Relaxed structures: amorphous Si51H49 at 1.801 g/cm³

A learned potential made each cell by melting and quenching, and DFT then relaxed it at 0 K.

A cell of the glass, at a fixed density (H74Si77), relaxed in r2SCAN+rVV10:
151
Lattice="12.7294 0 0 0 12.7294 0 0 0 12.7294" pbc="T T T"
Si 10.045 12.052 0.081
H 4.421 3.325 0.185
H 5.665 5.483 0.338
H 1.975 10.683 0.335
H 11.481 12.166 0.426
Si 9.875 8.928 0.616
H 6.684 2.518 0.657
H 9.719 7.467 0.742
Si 6.275 10.962 0.694
Si 0.251 2.74 0.824
Si 6.527 8.685 0.759
H 10.201 4.133 0.863
H 8.139 6.006 0.935
Si 3.173 0.471 1.039
Si 10.642 2.712 0.956
H 7.521 11.687 0.99
H 3.744 1.822 1.239
Si 12.031 9.491 1.244
H 1.931 7.473 1.31
H 0.001 8.169 1.3
H 9.434 11.771 1.409
H 0.17 12.331 1.459
Si 3.26 8.031 1.645
H 8.969 9.547 1.625
H 7.806 0.516 1.756
Si 1.009 0.778 1.793
H 0.764 3.793 1.752
H 0.721 5.999 1.822
H 11.088 6.369 2.105
Si 4.54 11.647 2.088
H 5.422 1.976 2.311
H 7.729 4.769 2.395
H 4.711 5.209 2.627
Si 12.384 6.259 2.817
H 1.735 10.591 2.77
Si 3.098 9.994 2.882
H 9.285 6.517 2.95
Si 6.49 7.902 2.969
Si 9.74 2.174 3.066
Si 4.556 6.626 3.053
Si 8.036 0.55 3.227
H 5.158 12.367 3.231
Si 7.957 3.67 3.367
Si 6.276 2.066 3.516
H 2.441 4.601 3.464
Si 11.741 10.092 3.461
H 6.007 9.122 3.7
Si 8.593 7.448 3.877
H 1.607 8.389 3.939
Si 0.601 1.046 4.044
Si 0.147 8.164 4.13
Si 9.571 9.533 4.19
H 3.355 9.702 4.316
Si 7.964 11.233 4.359
Si 11.534 2.468 4.492
Si 12.31 4.644 4.466
H 4.055 6.672 4.452
H 3.8 0.825 4.707
H 1.766 1.69 4.705
Si 1.907 4.696 4.859
H 4.756 11.007 4.933
Si 0.104 11.65 4.86
Si 4.801 1.78 5.276
H 2.11 6.113 5.285
H 1.357 10.964 5.3
Si 7.779 4.387 5.545
H 6.315 4.62 5.636
H 9.884 9.351 5.65
Si 5.975 11.082 5.768
Si 8.889 6.374 5.944
Si 11.159 5.855 6.113
Si 3.547 3.57 6.154
Si 12.402 7.739 6.344
H 5.839 7.952 6.252
Si 9.17 11.689 6.283
H 4.501 4.679 6.43
H 1.792 0.361 6.472
Si 10.968 2.694 6.741
Si 11.455 11.795 6.722
Si 5.828 0.428 6.922
H 11.478 8.741 6.923
Si 8.71 2.906 7.073
Si 5.785 9.18 7.115
H 8.643 10.581 7.149
H 0.839 7.434 7.216
Si 8.098 0.726 7.251
H 3.053 6.138 7.419
H 6.328 4.763 7.623
H 0.743 9.509 7.647
Si 1.383 0.99 7.761
H 2.683 9.488 7.843
Si 11.807 1.009 7.948
Si 11.792 4.526 7.853
H 0.554 4.551 7.934
Si 2.959 2.621 8.184
Si 8.422 6.988 8.185
Si 12.606 10.529 8.277
Si 3.914 8.954 8.485
H 9.878 9.43 8.56
Si 4.609 1.058 8.841
Si 3.409 6.689 8.755
Si 6.975 5.273 8.868
H 9.693 6.767 8.936
Si 7.238 8.847 8.881
H 2.467 3.583 9.196
H 2.657 11.153 9.233
Si 1.433 11.956 9.204
H 3.803 12.587 9.165
Si 8.508 3.595 9.308
Si 8.809 12.635 9.316
H 1.083 8.435 9.644
Si 10.982 9.497 9.562
H 4.541 3.967 9.745
H 0.322 6.163 9.698
H 11.435 8.097 9.709
Si 10.666 4.371 9.868
Si 4.937 5.392 9.94
H 6.336 8.195 9.906
Si 1.472 7.05 9.998
Si 10.999 0.472 10.096
Si 7.815 10.709 10.145
H 0.588 2.465 10.345
Si 7.978 1.674 10.546
H 11.295 3.189 10.521
Si 4.169 9.806 10.708
Si 5.762 1.001 10.86
H 2.894 10.421 11.126
Si 0.219 12.284 11.098
H 1.32 4.595 11.185
Si 5.848 11.399 11.204
H 7.733 6.344 11.314
H 10.969 7.287 11.282
H 6.242 3.763 11.426
Si 9.689 10.185 11.427
Si 1.257 3.142 11.481
H 1.728 7.008 11.464
H 0.896 9.248 11.494
H 2.65 2.623 11.557
Si 10.742 5.875 11.636
Si 9.802 1.436 11.923
H 0.645 0.698 11.952
Si 4.592 5.949 12.145
H 8.218 4.143 12.151
H 3.109 0.213 12.299
Si 5.658 2.757 12.342
Si 8.546 5.577 12.307
Si 4.528 8.221 12.432
Si 0.675 10.413 12.382
H 3.302 5.358 12.607
H 11.815 5.479 12.582
H 7.657 8.271 12.621

A cell of the glass, at a fixed density (H74Si77), relaxed in r2SCAN+rVV10:
151
Lattice="12.7294 0 0 0 12.7294 0 0 0 12.7294" pbc="T T T"
Si 7.82 1.401 0.056
Si 0.806 6.614 0.148
H 2.756 12.557 0.06
H 5.087 9.856 0.365
Si 10.399 3.958 0.464
Si 12.521 4.652 0.954
H 10.401 11.864 1.044
Si 8.216 10.11 1.078
Si 10.828 0.549 1.166
Si 1.435 3.062 1.173
H 6.48 7.315 1.217
H 12.312 0.556 1.27
H 8.866 6.67 1.294
H 3.332 8.57 1.257
H 6.08 12.015 1.32
Si 7.268 3.292 1.387
H 3.36 5.702 1.394
Si 7.533 12.265 1.466
H 7.117 9.323 1.699
Si 10.314 9.359 1.662
Si 1.018 10.561 1.684
H 4.291 12.29 1.721
H 3.225 1.671 1.915
Si 0.973 8.22 1.861
H 2.254 3.89 2.111
H 1.317 0.107 2.523
Si 4.246 0.79 2.534
Si 9.285 3.83 2.484
Si 9.467 7.336 2.499
H 2.218 10.839 2.532
H 6.012 5.559 2.613
H 12.524 7.895 2.731
H 2.13 8.062 2.769
Si 0.98 1.504 2.856
Si 9.854 1.624 3.049
Si 6.107 2.088 2.975
Si 11.781 10.663 2.955
H 4.697 7.526 3.14
Si 12.358 4.919 3.237
H 11.245 12.013 3.345
H 3.651 3.777 3.416
H 2.298 6.352 3.375
Si 7.813 0.561 3.535
Si 5.782 6.628 3.632
Si 10.243 5.569 3.836
H 1.931 1.991 3.898
H 12.111 3.44 3.931
Si 7.739 7.893 3.972
H 7.436 9.35 4.022
Si 11.833 1.819 4.209
H 5.628 2.862 4.151
Si 1.543 5.573 4.388
H 11.134 8.062 4.375
H 7.759 3.864 4.562
H 0.644 11.914 4.566
Si 3.699 0.296 4.717
H 2.333 10.17 4.696
Si 3.292 4.122 4.82
Si 11.586 9.393 4.874
Si 1.967 11.538 5.142
H 8.282 7.544 5.324
H 1.058 6.506 5.44
Si 5.149 5.363 5.476
H 3.145 7.614 5.631
H 5.798 8.206 5.614
H 10.396 9.983 5.564
H 4.91 10.393 5.578
Si 7.471 12.237 5.58
H 8.337 11.034 5.657
Si 7.028 4.026 5.853
Si 3.287 2.166 6.049
H 0.52 4.33 5.992
Si 5.21 11.8 5.987
Si 10.493 5.749 6.204
H 6.681 2.664 6.326
Si 12.089 1.87 6.532
H 7.929 0.478 6.602
Si 0.299 8.91 6.572
H 10.331 11.985 6.65
H 4.874 6.133 6.716
Si 12.081 4.181 6.93
Si 2.481 8.098 6.88
H 7.002 9.834 6.854
H 4.425 2.343 6.987
Si 6.234 8.578 6.98
Si 1.483 1.412 7.301
Si 8.486 5.168 7.254
Si 1.883 11.849 7.418
H 8.452 2.328 7.47
Si 11.631 7.357 7.55
Si 10.787 0.277 7.636
H 10.61 8.415 7.906
Si 4.08 12.101 8.05
H 6.118 1.626 8.104
Si 7.666 7.144 8.094
H 8.876 7.992 8.174
H 8.264 10.928 8.178
Si 4.341 8.744 8.258
Si 0.439 10.301 8.407
Si 9.082 1.523 8.535
H 8.843 4.382 8.468
H 4.184 0.742 8.616
H 1.545 2.067 8.633
Si 1.976 6.695 8.693
Si 0.384 4.996 8.898
H 5.077 5.628 8.912
H 10.292 6.36 9.034
H 8.075 0.66 9.216
Si 5.95 2.414 9.342
H 4.636 3.111 9.322
H 7.029 3.438 9.331
Si 4.194 6.726 9.399
Si 11.745 11.829 9.42
H 1.099 3.833 9.528
H 7.171 6.903 9.484
Si 8.09 10.511 9.592
H 11.522 3.07 9.733
H 7.708 9.082 9.653
Si 4.323 10.559 9.716
Si 1.142 8.599 9.885
H 12.166 5.344 9.997
H 1.779 0.494 10.088
Si 10.109 2.829 10.143
Si 10.187 6.704 10.476
H 9.237 7.837 10.635
Si 6.267 11.423 10.676
Si 0.507 0.269 10.835
H 2.73 2.917 10.848
Si 10.047 10.943 10.762
Si 6.137 0.974 11.18
Si 12.196 7.668 11.247
Si 2.558 10.008 11.176
H 0.04 1.607 11.294
H 6.078 4.139 11.333
Si 9.298 4.727 11.314
Si 4.516 7.042 11.642
H 9.634 12.111 11.608
H 7.524 7.792 11.837
H 4.871 1.001 11.974
H 6.383 10.846 12.033
Si 10.051 1.857 12.23
Si 2.99 3.394 12.226
Si 7.134 4.671 12.241
Si 11.21 9.523 12.232
H 8.172 9.792 12.358
H 12.317 10.503 12.447
Si 1.573 11.702 12.435
Si 6.602 6.872 12.543
H 4.319 2.947 12.715
Si 2.978 5.695 12.675
Si 3.939 8.998 12.703

A cell of the glass, at a fixed density (H74Si77), relaxed in r2SCAN+rVV10:
151
Lattice="12.7294 0 0 0 12.7294 0 0 0 12.7294" pbc="T T T"
H 0.722 4.923 0.047
H 10.265 7.155 0.046
Si 6.697 4.408 0.219
H 4.377 6.193 0.263
H 8.997 0.697 0.354
H 9.553 10.744 0.45
Si 0.308 1.091 0.522
H 12.664 9.641 0.485
H 3.774 1.651 0.578
Si 8.934 4.842 0.627
Si 7.629 1.097 0.788
H 6.672 10.835 0.813
H 1.692 10.971 1.004
H 9.601 3.662 1.233
H 12.103 6.311 1.164
H 8.437 7.897 1.33
Si 1.826 12.361 1.544
H 12.224 4 1.648
Si 6.375 12.045 1.627
H 10.668 9.495 1.753
H 7.782 2.063 1.906
Si 3.183 4.657 2.045
Si 9.035 6.718 2.007
Si 2.325 6.883 2.022
Si 0.019 2.725 2.223
Si 5.517 4.336 2.23
Si 5.867 8.438 2.218
Si 4.107 12.204 2.221
Si 12.722 7.013 2.325
H 10.393 7.077 2.466
H 4.523 9.018 2.473
H 0.166 10.24 2.503
H 11.335 12.141 2.468
Si 11.853 9.189 2.581
H 4.014 10.84 2.82
H 6.897 9.262 2.906
H 9.072 12.669 2.923
H 6.911 11.754 2.996
H 9.989 3.11 3.278
Si 5.753 6.404 3.308
H 8.288 6.473 3.257
Si 1.874 3.314 3.446
Si 10.447 0.061 3.466
H 8.472 1.839 3.69
Si 11.098 2.291 3.841
Si 1.302 12.196 3.824
H 11.362 4.759 3.856
H 4.414 6.574 3.905
Si 5.571 2.715 3.956
Si 4.359 0.756 4.148
H 8.182 4.622 4.051
H 1.801 8.496 4.118
H 8.758 10.318 4.148
Si 12.226 5.897 4.294
H 2.178 11.105 4.35
H 12.677 11.86 4.331
H 6.727 6.458 4.414
H 4.316 9.653 4.63
H 10.493 12.016 4.737
Si 2.234 1.371 4.767
Si 11.421 9.003 4.842
Si 7.608 1.985 4.868
Si 1.47 5.009 4.969
Si 0.98 8.729 5.364
Si 8.087 4.184 5.475
H 3.759 7.342 5.611
Si 8.536 10.563 5.603
Si 4.709 4.066 5.65
Si 3.365 5.941 5.901
Si 10.864 6.946 5.851
H 7.535 9.536 6.023
Si 4.274 10.207 6.009
Si 5.199 12.358 6.023
Si 11.244 3.152 6.1
Si 7.52 12.657 6.066
H 1.195 7.503 6.196
H 6.328 6.699 6.432
Si 9.86 4.985 6.622
Si 6.409 5.232 6.648
Si 0.631 3.807 6.721
Si 10.632 10.165 6.656
Si 2.018 10.322 6.689
H 1.452 11.699 6.659
H 4.992 9.235 6.875
Si 1.976 1.962 7.047
H 11.34 11.426 7.01
H 4.603 0.336 7.198
Si 3.884 3.143 7.579
H 7.528 7.649 7.733
Si 10.582 1.782 7.841
H 6.486 10.628 7.8
Si 11.152 8.123 7.873
H 11.552 0.672 8.02
Si 8.452 0.877 7.953
H 7.539 2.009 8.23
Si 3.321 5.374 8.176
H 4.868 2.42 8.433
Si 1.05 5.181 8.538
H 8.745 10.732 8.493
H 6.762 3.249 8.837
Si 0.462 7.454 8.837
Si 1.746 9.415 8.812
Si 6.814 4.722 8.862
Si 9.206 5.068 8.93
H 4.633 8.163 8.976
Si 7.381 10.365 8.953
Si 7.683 8.09 9.147
H 10.586 11.339 9.092
H 8.587 0.12 9.223
H 4.367 0.363 9.204
Si 1.462 1.312 9.232
H 4.596 10.558 9.152
H 0.288 0.444 9.495
Si 9.812 7.273 9.612
Si 3.917 9.309 9.596
Si 10.239 3.122 9.749
H 6.247 0.332 9.851
H 6.646 7.371 9.932
Si 4.804 5.356 10.001
Si 1.194 3.483 10.156
Si 3.376 0.479 10.294
H 0.213 7.329 10.311
Si 11.158 11.491 10.449
Si 0.54 10.476 10.531
H 7.093 2.331 10.586
H 9.278 2.38 10.621
Si 6.753 11.882 10.577
H 11.173 0.199 10.826
H 3.251 11.866 10.897
H 8.495 10.071 11.141
Si 3.269 3.945 11.16
Si 11.906 3.856 11.186
H 11.761 5.34 11.284
H 1.39 11.407 11.309
H 7.912 12.317 11.39
H 5.677 11.403 11.486
Si 10.709 8.037 11.675
Si 9.801 10.183 11.825
Si 4.192 1.964 11.912
Si 6.481 2.342 11.929
Si 3.976 9.124 11.894
H 9.538 5.101 12.023
Si 5.543 6.23 12.041
Si 0.186 8.739 12.037
H 7.207 9.026 12.013
H 1.286 1.933 12.426
H 11.616 3.246 12.5
H 3.536 10.399 12.532
Si 2.244 7.681 12.563
Si 6.036 8.382 12.646
Si 2.146 5.319 12.678

A cell of the glass, at a fixed density (H74Si77), relaxed in r2SCAN+rVV10:
151
Lattice="12.7294 0 0 0 12.7294 0 0 0 12.7294" pbc="T T T"
H 0.598 12.401 0.307
H 4.779 3.916 0.398
Si 2.508 6.117 0.437
Si 5.713 10.254 0.696
H 12.698 4.073 0.773
Si 2.141 9.621 0.768
Si 10.707 1.222 1.008
Si 5.787 3.203 1.23
Si 6.22 6.622 1.347
Si 12.091 7.173 1.342
H 8.713 8.786 1.31
Si 8.455 0.763 1.395
H 8.02 12.065 1.396
Si 0.582 5.228 1.48
H 6.937 10.139 1.527
H 4.502 0.432 1.645
H 1.533 1.381 1.694
Si 9.38 4.899 1.756
H 10.706 7.351 1.821
H 6.919 7.838 1.825
Si 11.523 10.393 1.888
Si 3.931 10.209 2.115
Si 4.042 6.396 2.214
Si 7.14 4.737 2.272
Si 0.531 8.928 2.321
Si 4.726 1.614 2.529
Si 10.516 3.022 2.455
H 10.289 9.869 2.531
H 4.086 4.936 2.57
Si 11.725 12.563 2.576
H 9.707 5.993 2.709
Si 1.159 0.597 2.904
H 3.403 2.149 2.926
H 8.039 10.618 3.222
H 11.734 3.292 3.257
H 2.307 3.489 3.297
Si 8.9 1.729 3.496
Si 2.802 11.733 3.497
Si 1.318 4.545 3.574
H 6.4 8.758 3.604
Si 5.027 9.215 3.933
H 1.111 1.551 4.044
H 3.859 12.558 4.136
H 1.99 5.682 4.243
H 11.655 6.108 4.224
H 6.546 12.428 4.156
Si 3.63 7.452 4.327
Si 10.129 12.69 4.302
Si 1.501 8.436 4.395
Si 5.827 0.969 4.471
H 0.314 4.037 4.52
Si 8.838 10.754 4.464
H 4.191 3.945 4.576
Si 7.129 4.749 4.58
H 8.258 7.621 4.649
H 9.665 9.536 4.631
H 5.169 10.308 4.932
Si 7.431 2.497 5.091
H 5.875 5.376 5.092
H 12.402 12.183 5.139
H 0.566 7.61 5.201
Si 8.641 6.351 5.337
Si 2.095 10.449 5.343
Si 10.92 6.026 5.517
H 10.623 0.37 5.639
H 4.94 0.722 5.644
H 7.902 10.874 5.617
H 2.871 1.507 5.69
H 12.026 3.015 5.909
Si 3.799 4.317 5.969
H 2.411 3.794 6.121
H 9.673 3.327 6.151
Si 0.635 11.97 6.241
H 3.238 10.237 6.28
H 11.427 7.1 6.421
Si 11 3.908 6.51
Si 3.752 6.567 6.5
H 9.793 9.212 6.712
Si 2.013 1.012 6.788
H 5.889 8.808 6.92
H 5.677 11.001 6.894
Si 5.263 3.148 7.342
H 0.851 6.187 7.254
H 0.364 8.815 7.289
H 10.99 1.43 7.383
Si 7.492 2.006 7.363
H 1.24 2.117 7.41
Si 5.731 7.42 7.448
Si 7.925 6.469 7.545
H 7.706 9.839 7.736
Si 9.672 1.054 8.018
Si 9.15 9.612 7.999
H 8.049 3.376 8.175
Si 5.283 11.601 8.191
H 2.553 3.713 8.289
Si 6.863 4.547 8.267
Si 12.443 11.523 8.315
Si 3.16 12.501 8.393
H 4.577 2.654 8.585
H 2.319 11.282 8.574
Si 1.122 6.345 8.71
Si 0.305 9.328 8.709
Si 10.188 11.587 8.657
Si 11.317 3.809 8.83
H 5.456 7.574 8.912
H 3.525 8.585 8.891
Si 6.672 0.553 9.01
H 0.012 3.384 8.966
Si 9.376 7.552 9.108
Si 11.773 7.426 9.297
H 0.295 12.507 9.269
Si 2.373 4.544 9.499
H 11.178 5.145 9.46
Si 2.207 8.262 9.485
H 7.901 12.581 9.508
H 3.202 0.433 9.724
H 3.68 5.171 9.853
Si 9.94 2.335 9.961
H 7.909 10.087 10.081
Si 4.935 10.374 10.157
H 1.595 1.708 10.382
H 3.465 10.486 10.452
Si 6.528 4.648 10.551
H 5.34 3.808 10.849
H 11.705 7.17 10.918
H 1.263 11.33 11.005
Si 10.23 11.701 10.979
H 12.548 0.917 11.106
Si 5.845 1.177 11.103
Si 1.644 3.005 11.098
H 4.461 1.711 11.176
Si 8.474 3.56 11.297
Si 8.825 7.175 11.37
Si 8.084 10.836 11.376
Si 11.123 1.042 11.481
H 0.272 3.342 11.55
Si 5.426 8.637 11.638
Si 6.607 6.656 11.737
Si 5.955 11.725 11.715
Si 2.034 8 11.817
H 11.233 5 11.895
H 4.064 8.04 11.896
Si 12.446 8.148 11.996
Si 9.8 5.239 12.227
H 2.522 2.851 12.289
H 3.207 5.092 12.342
Si 11.147 10.019 12.326
Si 1.699 11.638 12.393
H 2.905 12.513 12.353
Si 7.299 2.101 12.628
Si 9.047 9.089 12.624

A cell of the glass, at a fixed density (H74Si77), relaxed in r2SCAN+rVV10:
151
Lattice="12.7294 0 0 0 12.7294 0 0 0 12.7294" pbc="T T T"
H 3.574 6.041 0
H 9.188 2.462 0.138
H 2.51 2.609 0.093
Si 9.857 5.771 0.13
H 5.19 7.706 0.208
H 0.193 1.665 0.304
H 12.617 4.379 0.339
H 8.707 4.834 0.26
H 4.45 4.009 0.445
Si 2.715 11.813 0.443
H 12.014 7.807 0.467
Si 3.789 7.372 0.61
Si 7.7 9.434 0.576
Si 4.844 0.086 0.862
Si 7.974 2.168 0.944
Si 10.865 10.767 1.048
Si 3.37 3.264 1.118
H 6.656 8.581 1.199
H 1.992 0.465 1.26
H 5.708 11.691 1.286
Si 11.674 4.879 1.379
H 2.178 10.937 1.512
Si 0.631 1.143 1.631
H 6.387 5.5 1.566
Si 11.621 8.646 1.641
H 7.584 3.36 1.739
H 5.114 10.081 1.792
H 11.14 3.592 1.907
Si 8.766 10.901 1.976
H 10.693 0.882 2.082
H 10.502 7.932 2.3
H 1.913 8.659 2.265
Si 11.665 12.494 2.329
Si 8.225 0.379 2.401
Si 4.321 1.641 2.487
H 8.691 8.007 2.615
H 6.829 0.239 2.838
Si 2.26 4.357 2.79
H 5.596 2.259 2.945
Si 6.137 6.045 2.932
Si 4.134 7.322 2.917
Si 0.695 8.144 2.942
Si 0.41 5.795 3.012
H 9.23 3.793 3.116
Si 4.737 9.567 3.123
H 8.855 10.343 3.356
Si 1.075 2.446 3.48
H 2.387 12.297 3.498
H 9.033 0.665 3.619
Si 7.708 7.603 3.644
H 3.612 10.402 3.629
H 7.65 2.316 3.809
H 5.627 12.719 3.934
H 11.294 10.04 4.042
Si 2.767 0.907 4.063
Si 10.123 3.914 4.303
H 0.612 8.775 4.268
Si 11.319 11.485 4.444
Si 3.555 4.254 4.747
Si 5.869 4.566 4.733
H 8.459 6.962 4.747
H 10.652 7.376 4.672
Si 6.431 9.265 4.663
Si 12.032 2.706 5.005
Si 3.251 7.476 5.106
Si 7.058 2.518 5.154
Si 12.659 5.004 5.206
H 2.587 8.806 5.204
Si 6.033 0.334 5.329
H 3.473 2.865 5.289
Si 10.549 6.019 5.292
H 1.145 0.18 5.367
H 1.36 10.522 5.65
Si 7.289 11.108 5.811
Si 0.439 11.682 5.824
Si 2.111 5.653 5.931
H 0.351 7.975 5.947
Si 9.593 11.451 6.038
Si 3.845 0.303 6.064
H 1.611 2.861 6.262
Si 8.977 3.385 6.271
Si 5.274 7.897 6.262
H 3.418 11.627 6.28
Si 6.531 5.9 6.534
H 9.125 8.378 6.592
Si 8.855 5.64 6.927
Si 10.184 9.365 6.974
Si 12.259 8.352 7.115
H 3.358 10.086 7.428
Si 1.759 2.894 7.744
H 6.048 5.037 7.65
Si 10.355 2.281 7.831
Si 9.509 0.128 7.919
H 11.945 7.104 7.868
Si 3.633 1.57 7.974
H 4.806 2.496 8.017
H 0.346 9.249 7.977
Si 4.563 9.406 7.978
Si 6.56 10.684 8.001
Si 0.166 12.219 8.048
Si 2.664 5.042 8.067
H 6.491 1.166 8.21
H 4.134 4.831 8.164
Si 12.589 1.771 8.387
H 7.29 3.081 8.617
Si 7.311 0.047 8.741
H 1.434 11.826 8.721
H 5.785 6.715 8.76
H 12.575 4.246 9.018
H 9.873 2.834 9.146
H 0.93 7.424 9.147
Si 8.906 5.712 9.264
Si 10.133 9.673 9.281
Si 11.013 11.775 9.319
Si 7.854 9.542 9.544
Si 2.169 6.724 9.568
Si 7.6 3.86 9.844
Si 3.693 0.332 9.925
H 12.618 1.706 9.882
H 3.128 11.69 9.853
Si 3.865 8.292 9.952
H 0.721 10.12 10.047
Si 5.615 6.838 10.241
H 5.099 0.159 10.357
Si 7.824 7.427 10.395
Si 12.399 4.433 10.48
H 4.417 3.884 10.635
H 11.243 12.41 10.648
Si 10.718 5.929 10.674
H 8.293 2.96 10.807
Si 5.667 4.647 10.89
Si 11.068 8.255 10.874
Si 7.618 0.006 11.035
H 2.981 1.097 10.985
H 11.948 3.193 11.154
Si 0.435 9.368 11.303
H 5.461 10.532 11.324
H 9.048 0.208 11.413
Si 1.503 5.483 11.398
Si 6.957 10.561 11.422
H 5.519 2.364 11.495
H 2.561 4.515 11.745
Si 2.705 8.892 11.885
H 1.803 12.031 12.032
Si 6.273 1.371 12.285
H 6.031 4.656 12.33
Si 9.165 7.918 12.302
H 3.284 10.302 12.326
H 0.138 10.425 12.313
H 10.689 11.039 12.327
H 1.111 6.284 12.591

A cell of the glass, at a fixed density (H74Si77), relaxed in r2SCAN+rVV10:
151
Lattice="12.7294 0 0 0 12.7294 0 0 0 12.7294" pbc="T T T"
Si 3.425 0.07 0.046
H 3.105 6.025 0.002
H 0.827 6.868 0.339
Si 9.193 8.326 0.288
Si 6.058 6.09 0.544
H 9.176 5.182 0.596
H 12.601 9.209 0.603
Si 0.738 2.634 0.662
Si 2.922 3.41 0.679
Si 12.062 10.579 0.96
Si 8.374 6.324 1.09
Si 3.081 10.797 1.143
Si 9.753 1.157 1.201
H 10.754 0.066 1.367
H 11.288 6.228 1.403
H 3.231 4.599 1.487
Si 6.861 11.038 1.49
Si 6.199 2.328 1.616
Si 4.012 1.633 1.659
Si 7.615 0.481 1.831
H 10.961 3.951 1.988
H 1.895 5.843 2.024
Si 10.255 9.569 1.99
H 3.673 7.069 2.341
Si 1.117 11.1 2.334
H 8.69 3.619 2.426
H 1.789 8.193 2.384
H 5.07 8.908 2.373
Si 4.891 10.387 2.493
Si 10.043 2.96 2.601
Si 4.907 6.28 2.579
H 8.536 6.395 2.565
Si 0.068 1.948 2.82
Si 11.657 6.296 2.84
H 7.687 8.434 2.834
H 6.29 3.008 2.931
Si 8.174 9.841 2.95
Si 1.106 5.698 3.249
H 6.927 4.881 3.295
H 4.546 5.021 3.269
Si 1.167 9.09 3.397
H 5.763 7.092 3.484
Si 11.629 8.481 3.535
H 10.855 12.327 3.613
Si 1.341 0.195 3.713
H 10.715 5.526 3.685
Si 3.473 1.104 3.872
Si 1.046 3.608 4.12
Si 7.461 0.432 4.204
H 1.679 6.616 4.272
H 8.061 10.142 4.395
H 8.965 5.191 4.508
Si 7.547 4.757 4.63
Si 10.164 2.414 4.85
Si 4.694 10.569 4.818
Si 5.264 0.069 4.923
Si 10.807 0.2 4.987
Si 3.035 3.002 5.12
H 4.195 3.945 5.09
Si 2.653 9.442 5.142
Si 7.853 2.531 5.271
H 0.167 3.807 5.307
H 9.635 7.097 5.335
H 5.76 9.649 5.298
H 7.199 7.705 5.377
H 12.456 5.841 5.545
H 3.232 8.144 5.574
Si 10.674 8.14 5.595
H 10.96 3.353 5.672
Si 0.264 0.165 5.783
Si 8.851 11.946 5.774
H 5.17 6.534 5.96
Si 6.653 6.451 5.962
H 0.454 1.602 6.159
H 1.846 10.036 6.238
H 5.5 0.913 6.358
H 2.591 6.319 6.374
Si 12.293 6.82 6.658
Si 9.625 9.888 6.662
H 9.526 4.725 6.869
H 6.167 8.935 7.133
Si 6.75 1.881 7.191
Si 2.279 3.113 7.319
H 7.129 6.365 7.37
Si 1.79 6.97 7.444
H 11.776 3.308 7.492
H 8.561 9.265 7.509
H 2.874 4.449 7.566
H 11.6 6.009 7.697
H 10.725 1.056 7.764
Si 7.941 12.713 7.793
H 4.306 5.753 7.859
Si 0.459 11.847 7.859
H 5 12.126 7.961
Si 11.125 10.773 8.211
Si 9.202 4.419 8.285
Si 0.22 3.206 8.408
H 7.721 4.265 8.359
Si 3.074 8.698 8.404
Si 5.411 8.847 8.4
H 7.102 11.629 8.361
H 1.719 6.014 8.591
Si 10.057 0.064 8.684
H 9.757 3.093 8.656
Si 5.573 3.04 8.839
Si 2.307 10.863 8.825
Si 3.514 1.973 8.863
Si 4.005 12.443 9.017
H 9.255 7.395 9.078
H 5.646 10.119 9.15
Si 4.826 5.262 9.16
Si 0.174 1.049 9.289
H 12.537 7.501 9.305
H 11.158 9.928 9.44
H 8.573 10.001 9.611
Si 9.796 6.152 9.71
H 3.069 8.2 9.82
Si 5.962 7.178 9.904
H 3.649 4.99 10.043
H 7.421 6.989 10.06
H 3.059 2.363 10.234
Si 12.034 6.408 10.197
Si 0.638 4.501 10.301
H 0.61 8.981 10.43
H 1.358 1.073 10.476
H 7.973 12.126 10.649
Si 11.15 0.439 10.652
H 7.598 1.633 10.804
Si 1.441 10.149 10.837
Si 6.193 2.13 10.876
H 1.87 6.839 10.879
Si 8.423 10.735 10.892
H 9.045 5.877 10.97
Si 5.016 0.084 11.099
H 9.16 2.677 11.059
H 12.012 7.036 11.548
H 9.763 10.845 11.536
H 5.953 11.731 11.505
H 10.004 8.217 11.77
Si 12.564 11.677 11.75
Si 10.281 2.178 11.885
Si 11.976 3.753 12.02
Si 5.393 8.092 11.984
H 3.546 3.588 12.063
Si 1.27 0.731 12.16
H 7.933 3.904 12.29
Si 2.094 7.027 12.327
Si 3.111 9.106 12.292
Si 6.47 3.792 12.546
Si 7.23 9.538 12.454
H 11.447 4.951 12.728
